Relaxed crystal structures

InNbO3 (I-42d), relaxed in r2SCAN:
{"group": "I-42d", "cell": {"a": 7.514, "c": 10.661}, "sites": [["In", "8d", 0.0416, 0.25, 0.125], ["Nb", "8d", 0.5124, 0.25, 0.125], ["O", "8c", 0, 0, 0.3155], ["O", "16e", 0.1801, 0.6957, 0.7557]]}

TlNbO3 (Ima2), relaxed in r2SCAN:
{"group": "Ima2", "cell": {"a": 7.487, "b": 10.81, "c": 7.56}, "sites": [["Tl", "4a", 0, 0, 0], ["Tl", "4b", 0.25, 0.2379, 0.1732], ["Nb", "4a", 0, 0, 0.491], ["Nb", "4b", 0.25, 0.7369, 0.2653], ["O", "4b", 0.25, 0.0576, 0.5176], ["O", "4b", 0.25, 0.6902, 0.5096], ["O", "8c", 0.0586, 0.629, 0.1984], ["O", "8c", 0.0656, 0.6232, 0.8264]]}

TlNbO3 (C2/m), relaxed in r2SCAN:
{"group": "C2/m", "cell": {"a": 9.568, "b": 8.386, "c": 8.394, "beta": 97.13}, "sites": [["Nb", "4g", 0, 0.1972, 0], ["Nb", "4i", 0.2601, 0, 0.1961], ["O", "4i", 0.1224, 0, 0.9529], ["O", "8j", 0.1242, 0.1712, 0.211], ["O", "8j", 0.383, 0.1593, 0.0939], ["O", "4i", 0.3541, 0, 0.3978], ["Tl", "4h", 0, 0.2531, 0.5], ["Tl", "4i", 0.2959, 0, 0.7622]]}

TlNbO3 (R-3), relaxed in r2SCAN:
{"group": "R-3", "cell": {"a": 5.374, "c": 21.074}, "sites": [["Tl", "6c", 0, 0, 0.3778], ["Nb", "6c", 0, 0, 0.1577], ["O", "18f", 0.3298, 0.0566, 0.2195]]}

TlNbO3 (Ima2), relaxed in PBEsol:
{"group": "Ima2", "cell": {"a": 7.475, "b": 10.698, "c": 7.528}, "sites": [["Tl", "4a", 0, 0, 0], ["Tl", "4b", 0.25, 0.2367, 0.1813], ["Nb", "4a", 0, 0, 0.4937], ["Nb", "4b", 0.25, 0.7394, 0.2642], ["O", "4b", 0.25, 0.0595, 0.5118], ["O", "4b", 0.25, 0.6892, 0.509], ["O", "8c", 0.0584, 0.6277, 0.1962], ["O", "8c", 0.0665, 0.624, 0.8243]]}

TlNbO3 (R-3), relaxed in PBEsol:
{"group": "R-3", "cell": {"a": 5.358, "c": 20.494}, "sites": [["Tl", "6c", 0, 0, 0.3754], ["Nb", "6c", 0, 0, 0.1581], ["O", "18f", 0.3289, 0.0577, 0.2211]]}
